Relaxed structures: Ti3C2O

In Ti3C2O, one Ti atom in 18 (site 1 of 2) was replaced by V, Mo or Sn. All runs used one cell of 36 atoms, in which the atoms and the lattice relaxed.

Ti3C2O (C2/m), relaxed in HSEsol:
{"group": "C2/m", "cell": {"a": 5.215, "b": 9.014, "c": 5.23, "beta": 109.51}, "sites": [["C", "2a", 0, 0, 0], ["C", "2d", 0, 0.5, 0.5], ["C", "4g", 0, 0.3332, 0], ["O", "4h", 0, 0.1657, 0.5], ["Ti", "4i", 0.2363, 0.5, 0.2442], ["Ti", "8j", 0.2486, 0.3387, 0.7636]]}

V substituting for Ti (site 1 of 2) in Ti3C2O (C2/m), 1 in 18, relaxed in r2SCAN:
36
Lattice="0.8774 -4.5583 4.9855 0.8774 4.5583 4.9855 -7.0146 0 4.9812" pbc="T T T"
O -0.884 -1.513 2.489
C -3.507 0 2.491
O -0.884 1.513 2.489
Ti -2.646 -1.464 3.8
Ti -5.198 0 3.767
Ti -2.646 1.464 3.8
V 0.151 0 3.862
C -1.752 -3.036 4.983
C -4.384 -1.517 4.981
C 0.875 -1.521 4.981
C -1.738 0 4.971
C -4.384 1.517 4.981
C 0.875 1.521 4.981
C -1.752 3.036 4.983
Ti -0.847 -1.463 6.153
Ti -3.581 0 6.212
Ti -0.847 1.463 6.153
O -5.259 -3.041 7.478
O -2.632 -1.517 7.474
C -5.287 0 7.484
C 0.001 0 7.479
O -2.632 1.517 7.474
O -5.259 3.041 7.478
Ti -1.696 0 8.749
Ti -4.423 -1.465 8.786
Ti 0.84 -1.48 8.783
Ti -4.423 1.465 8.786
Ti 0.84 1.48 8.783
C -3.505 0 9.966
C 1.75 0 9.965
Ti -5.254 -3.071 11.138
Ti -2.596 -1.473 11.145
Ti -2.596 1.473 11.145
Ti -5.254 3.071 11.138
Ti -5.322 0 11.179
Ti -0.055 0 11.193

V substituting for Ti (site 1 of 2) in Ti3C2O (C2/m), 1 in 18, relaxed in PBEsol:
36
Lattice="0.8713 -4.5246 4.9481 0.8713 4.5246 4.9481 -6.9619 0 4.9431" pbc="T T T"
O -0.876 -1.497 2.472
C -3.48 0 2.472
O -0.876 1.497 2.472
Ti -5.167 0 3.737
Ti -2.624 -1.46 3.765
V 0.137 0 3.829
Ti -2.624 1.46 3.765
C -1.739 -3.013 4.946
C 0.868 -1.506 4.941
C -1.722 0 4.932
C 0.868 1.506 4.941
C -1.739 3.013 4.946
Ti -0.845 -1.458 6.115
Ti -0.845 1.458 6.115
Ti -3.544 0 6.163
O -5.219 -3.018 7.42
O -2.611 -1.507 7.418
C -5.25 0 7.429
C 0.002 0 7.423
O -2.611 1.507 7.418
O -5.219 3.018 7.42
Ti -4.382 -1.46 8.713
Ti 0.838 -1.474 8.711
Ti -1.69 0 8.682
Ti -4.382 1.46 8.713
Ti 0.838 1.474 8.711
C -3.48 -3.017 9.89
C -3.479 0 9.891
C 1.738 0 9.89
C -3.48 3.017 9.89
Ti -5.216 -3.044 11.061
Ti -2.58 -1.468 11.068
Ti -5.272 0 11.099
Ti -0.047 0 11.107
Ti -2.58 1.468 11.068
Ti -5.216 3.044 11.061

V substituting for Ti (site 1 of 2) in Ti3C2O (C2/m), 1 in 18, relaxed in HSE06:
36
Lattice="0.8709 -4.5334 4.9569 0.8709 4.5334 4.9569 -6.9798 0 4.9556" pbc="T T T"
C -3.49 0 2.478
Ti -5.168 0 3.745
Ti -2.634 -1.454 3.782
V 0.161 0 3.845
Ti -2.634 1.454 3.782
C -1.736 0 4.947
C -1.745 -3.02 4.954
C -4.362 -1.508 4.954
C 0.871 -1.521 4.958
C -4.362 1.508 4.954
C 0.871 1.521 4.958
C -1.745 3.02 4.954
Ti -0.841 -1.452 6.112
Ti -0.841 1.452 6.112
Ti -3.57 0 6.186
O -5.232 -3.024 7.439
O -0.013 -3.028 7.431
O -2.621 -1.509 7.432
C -5.259 0 7.436
C -0.001 0 7.438
O -2.621 1.509 7.432
O -5.232 3.024 7.439
O -0.013 3.028 7.431
Ti -4.414 -1.453 8.739
Ti 0.832 -1.473 8.737
Ti -1.686 0 8.698
Ti -4.414 1.453 8.739
Ti 0.832 1.473 8.737
C -3.49 0 9.91
C 1.737 0 9.907
Ti -5.231 -3.053 11.071
Ti -2.583 -1.464 11.08
Ti -5.305 0 11.114
Ti -0.062 0 11.131
Ti -2.583 1.464 11.08
Ti -5.231 3.053 11.071

V substituting for Ti (site 1 of 2) in Ti3C2O (C2/m), 1 in 18, relaxed in HSEsol:
36
Lattice="0.8652 -4.5031 4.9227 0.8652 4.5031 4.9227 -6.9311 0 4.9209" pbc="T T T"
O -0.876 -1.493 2.458
C -3.466 0 2.461
O -0.876 1.493 2.458
Ti -5.136 0 3.717
Ti -2.614 -1.447 3.751
V 0.154 0 3.815
Ti -2.614 1.447 3.751
C -1.732 -2.999 4.92
C -4.332 -1.498 4.919
C 0.865 -1.509 4.922
C -1.723 0 4.912
C -4.332 1.498 4.919
C 0.865 1.509 4.922
C -1.732 2.999 4.92
Ti -0.837 -1.446 6.075
Ti -3.539 0 6.144
Ti -0.837 1.446 6.075
O -5.195 -3.004 7.387
O -2.602 -1.5 7.381
C -5.223 0 7.385
C -0.001 0 7.387
O -2.602 1.5 7.381
O -5.195 3.004 7.387
Ti -1.679 0 8.636
Ti 0.829 -1.467 8.672
Ti -4.379 -1.447 8.674
Ti -4.379 1.447 8.674
Ti 0.829 1.467 8.672
C -3.466 0 9.842
C 1.726 0 9.839
Ti -5.195 -3.029 10.999
Ti -2.567 -1.457 11.008
Ti -5.264 0 11.039
Ti -2.567 1.457 11.008
Ti -5.195 3.029 10.999
Ti -0.057 0 11.055

Mo substituting for Ti (site 1 of 2) in Ti3C2O (C2/m), 1 in 18, relaxed in r2SCAN:
36
Lattice="0.8781 -4.5731 4.9968 0.8781 4.5731 4.9968 -7.0335 0 4.9949" pbc="T T T"
C -3.517 0 2.496
Ti -2.667 -1.471 3.812
Ti -5.211 0 3.77
Ti -2.667 1.471 3.812
Mo 0.148 0 3.878
C -1.76 -3.045 4.992
C -1.774 0 5.004
C -1.76 3.045 4.992
Ti -0.856 -1.473 6.169
Ti -3.588 0 6.225
Ti -0.856 1.473 6.169
O -5.273 -3.053 7.498
O -0.026 -3.032 7.479
O -2.638 -1.529 7.497
C -5.267 0 7.476
C -0.002 0 7.496
O -2.638 1.529 7.497
O -0.026 3.032 7.479
O -5.273 3.053 7.498
Ti -4.429 -1.471 8.809
Ti 0.838 -1.475 8.806
Ti -1.699 0 8.771
Ti -4.429 1.471 8.809
Ti 0.838 1.475 8.806
C -3.516 -3.049 9.988
C -6.139 -1.563 10.012
C -3.52 0 9.991
C 1.751 0 9.988
C -6.139 1.563 10.012
C -3.516 3.049 9.988
Ti -5.263 -3.076 11.149
Ti -5.263 3.076 11.149
Ti -2.601 -1.476 11.174
Ti -5.345 0 11.209
Ti -0.07 0 11.211
Ti -2.601 1.476 11.174

Mo substituting for Ti (site 1 of 2) in Ti3C2O (C2/m), 1 in 18, relaxed in PBEsol:
36
Lattice="0.8723 -4.5387 4.9601 0.8723 4.5387 4.9601 -6.9806 0 4.957" pbc="T T T"
C -3.49 0 2.477
Ti -5.179 0 3.743
Ti -2.643 -1.466 3.778
Mo 0.13 0 3.841
Ti -2.643 1.466 3.778
C -1.746 -3.022 4.955
C -1.758 0 4.966
C -1.746 3.022 4.955
Ti -0.853 -1.465 6.13
Ti -0.853 1.465 6.13
Ti -3.551 0 6.176
O -5.233 -3.03 7.441
O -0.024 -3.012 7.423
O -2.617 -1.519 7.442
C -5.229 0 7.423
C -0.001 0 7.441
O -2.617 1.519 7.442
O -5.233 3.03 7.441
O -0.024 3.012 7.423
Ti -4.388 -1.466 8.737
Ti 0.837 -1.469 8.735
Ti -1.693 0 8.704
Ti -4.388 1.466 8.737
Ti 0.837 1.469 8.735
C -3.49 -3.025 9.913
C -6.093 -1.545 9.935
C -3.492 0 9.918
C 1.74 0 9.915
C -6.093 1.545 9.935
C -3.49 3.025 9.913
Ti -5.223 -3.05 11.075
Ti -2.585 -1.471 11.098
Ti -5.292 0 11.13
Ti -0.061 0 11.126
Ti -2.585 1.471 11.098
Ti -5.223 3.05 11.075

Mo substituting for Ti (site 1 of 2) in Ti3C2O (C2/m), 1 in 18, relaxed in HSE06:
36
Lattice="0.8692 -4.5481 4.9661 0.8692 4.5481 4.9661 -7.0029 0 4.9714" pbc="T T T"
Ti -5.183 0 3.747
Ti -2.663 -1.461 3.793
Mo 0.149 0 3.85
Ti -2.663 1.461 3.793
C -1.755 -3.028 4.963
C -1.773 0 4.98
C -1.755 3.028 4.963
Ti -0.854 -1.466 6.126
Ti -0.854 1.466 6.126
Ti -3.577 0 6.198
O -0.032 -3.015 7.436
C -5.239 0 7.425
O -0.032 3.015 7.436
O -5.252 -3.033 7.46
O -2.632 -1.52 7.455
C -0.009 0 7.451
O -2.632 1.52 7.455
O -5.252 3.033 7.46
Ti -1.692 0 8.718
Ti -4.427 -1.461 8.763
Ti 0.824 -1.47 8.758
Ti -4.427 1.461 8.763
Ti 0.824 1.47 8.758
C -3.508 -3.033 9.931
C -3.515 0 9.933
C 1.735 0 9.926
C -3.508 3.033 9.931
C -6.114 -1.564 9.964
C -6.114 1.564 9.964
Ti -5.243 -3.059 11.082
Ti -2.59 -1.468 11.108
Ti -5.342 0 11.141
Ti -0.085 0 11.148
Ti -2.59 1.468 11.108
Ti -5.243 3.059 11.082
C -1.764 0 12.416

Mo substituting for Ti (site 1 of 2) in Ti3C2O (C2/m), 1 in 18, relaxed in HSEsol:
36
Lattice="0.8643 -4.5177 4.9316 0.8643 4.5177 4.9316 -6.9546 0 4.9352" pbc="T T T"
Ti -5.152 0 3.72
Ti -2.642 -1.455 3.761
Mo 0.14 0 3.817
Ti -2.642 1.455 3.761
C -1.742 -3.008 4.928
C -1.761 0 4.945
C -1.742 3.008 4.928
Ti -0.85 -1.458 6.088
Ti -0.85 1.458 6.088
Ti -3.545 0 6.154
O -5.215 -3.012 7.406
O -0.031 -2.995 7.383
O -2.612 -1.512 7.403
C -5.202 0 7.373
C -0.007 0 7.399
O -2.612 1.512 7.403
O -5.215 3.012 7.406
O -0.031 2.995 7.383
Ti -4.391 -1.454 8.697
Ti 0.824 -1.464 8.693
Ti -1.684 0 8.654
Ti -4.391 1.454 8.697
Ti 0.824 1.464 8.693
C -3.483 -3.012 9.861
C -6.071 -1.552 9.892
C -3.489 0 9.864
C 1.725 0 9.858
C -6.071 1.552 9.892
C -3.483 3.012 9.861
Ti -5.206 -3.036 11.01
Ti -2.574 -1.462 11.035
Ti -2.574 1.462 11.035
Ti -5.206 3.036 11.01
Ti -5.298 0 11.064
Ti -0.078 0 11.07
C -1.749 0 12.329

Sn substituting for Ti (site 1 of 2) in Ti3C2O (C2/m), 1 in 18, relaxed in r2SCAN:
36
Lattice="0.885 -4.5971 5.0217 0.885 4.5971 5.0217 -7.0724 0 5.0168" pbc="T T T"
Ti -2.727 -1.501 3.828
Ti -5.249 0 3.782
Sn 0.068 0 3.834
Ti -2.727 1.501 3.828
C -1.771 -3.059 5.015
C -4.415 -1.533 5.022
C -7.068 0 5.02
C -1.798 0 4.997
C -4.415 1.533 5.022
C -1.771 3.059 5.015
Ti -6.121 -1.468 6.174
Ti -0.854 -1.503 6.216
Ti -3.601 0 6.219
Ti -6.121 1.468 6.174
Ti -0.854 1.503 6.216
O -0.021 -3.045 7.504
O -2.658 -1.517 7.525
C -5.306 0 7.505
C -0.005 0 7.522
O -2.658 1.517 7.525
O -0.021 3.045 7.504
Ti -1.697 0 8.825
Ti -4.412 -1.504 8.877
Ti 0.852 -1.443 8.863
Ti 0.852 1.443 8.863
Ti -4.412 1.504 8.877
C -3.54 0 10.043
C -6.161 -1.588 10.084
C -6.161 1.588 10.084
Ti -2.622 -1.475 11.222
Ti -2.622 1.475 11.222
Ti -5.348 0 11.304
Ti -0.079 0 11.251
C -1.772 0 12.545
O -4.418 -1.524 12.551
O -4.418 1.524 12.551

Sn substituting for Ti (site 1 of 2) in Ti3C2O (C2/m), 1 in 18, relaxed in PBEsol:
36
Lattice="0.8793 -4.5658 4.9848 0.8793 4.5658 4.9848 -7.0221 0 4.9792" pbc="T T T"
Ti -2.705 -1.497 3.791
Ti -5.219 0 3.753
Sn 0.07 0 3.818
Ti -2.705 1.497 3.791
C -4.383 -1.521 4.986
C -7.018 0 4.984
C -1.794 0 4.961
C -4.383 1.521 4.986
Ti -6.08 -1.464 6.138
Ti -6.08 1.464 6.138
Ti -0.855 -1.496 6.174
Ti -3.567 0 6.177
Ti -0.855 1.496 6.174
O -0.026 -3.014 7.44
C -5.263 0 7.448
O -0.026 3.014 7.44
O -2.637 -1.507 7.469
C -0.004 0 7.466
O -2.637 1.507 7.469
Ti -4.375 -1.501 8.803
Ti 0.85 -1.438 8.791
Ti -1.692 0 8.758
Ti 0.85 1.438 8.791
Ti -4.375 1.501 8.803
C -6.113 -1.584 10.012
C -0.879 -1.528 9.961
C -3.513 0 9.968
C -0.879 1.528 9.961
C -6.113 1.584 10.012
Ti -2.606 -1.471 11.146
Ti -2.606 1.471 11.146
Ti -5.299 0 11.222
Ti -0.071 0 11.168
O -4.386 -1.517 12.46
C -1.76 0 12.452
O -4.386 1.517 12.46

Sn substituting for Ti (site 1 of 2) in Ti3C2O (C2/m), 1 in 18, relaxed in HSE06:
36
Lattice="0.8802 -4.5717 4.9946 0.8802 4.5717 4.9946 -7.0363 0 4.9903" pbc="T T T"
Ti -2.716 -1.489 3.811
Ti -5.219 0 3.764
Sn 0.07 0 3.817
Ti -2.716 1.489 3.811
C -1.761 -3.039 4.988
C -4.392 -1.525 4.994
C -7.033 0 4.994
C -1.789 0 4.971
C -4.392 1.525 4.994
C -1.761 3.039 4.988
Ti -6.088 -1.454 6.137
Ti -6.088 1.454 6.137
Ti -0.847 -1.492 6.18
Ti -3.59 0 6.179
Ti -0.847 1.492 6.18
O -0.023 -3.027 7.461
O -2.646 -1.505 7.485
C -5.279 0 7.467
C -0.006 0 7.479
O -2.646 1.505 7.485
O -0.023 3.027 7.461
Ti -4.388 -1.492 8.836
Ti 0.844 -1.431 8.816
Ti -1.684 0 8.78
Ti 0.844 1.431 8.816
Ti -4.388 1.492 8.836
C -6.129 -1.583 10.032
C -3.524 0 9.99
C -6.129 1.583 10.032
Ti -2.609 -1.463 11.157
Ti -5.326 0 11.243
Ti -0.081 0 11.192
Ti -2.609 1.463 11.157
O -4.397 -1.513 12.484
C -1.76 0 12.477
O -4.397 1.513 12.484

Sn substituting for Ti (site 1 of 2) in Ti3C2O (C2/m), 1 in 18, relaxed in HSEsol:
36
Lattice="0.8747 -4.5415 4.9595 0.8747 4.5415 4.9595 -6.9878 0 4.9544" pbc="T T T"
Ti -5.187 0 3.735
Ti -2.695 -1.483 3.778
Sn 0.069 0 3.795
Ti -2.695 1.483 3.778
C -1.779 0 4.935
C -1.749 -3.019 4.952
C -4.362 -1.514 4.959
C -6.984 0 4.959
C -4.362 1.514 4.959
C -1.749 3.019 4.952
Ti -0.844 -1.485 6.14
Ti -6.048 -1.448 6.099
Ti -3.56 0 6.138
Ti -6.048 1.448 6.099
Ti -0.844 1.485 6.14
O -0.021 -3.008 7.408
O -2.627 -1.496 7.43
C -5.242 0 7.414
C -0.005 0 7.426
O -2.627 1.496 7.43
O -0.021 3.008 7.408
Ti 0.841 -1.424 8.749
Ti -1.676 0 8.716
Ti 0.841 1.424 8.749
Ti -4.356 -1.486 8.768
Ti -4.356 1.486 8.768
C -3.499 0 9.919
C -6.085 -1.574 9.961
C -6.085 1.574 9.961
Ti -2.592 -1.457 11.083
Ti -0.075 0 11.114
Ti -2.592 1.457 11.083
Ti -5.283 0 11.165
O -4.366 -1.507 12.396
C -1.748 0 12.389
O -4.366 1.507 12.396
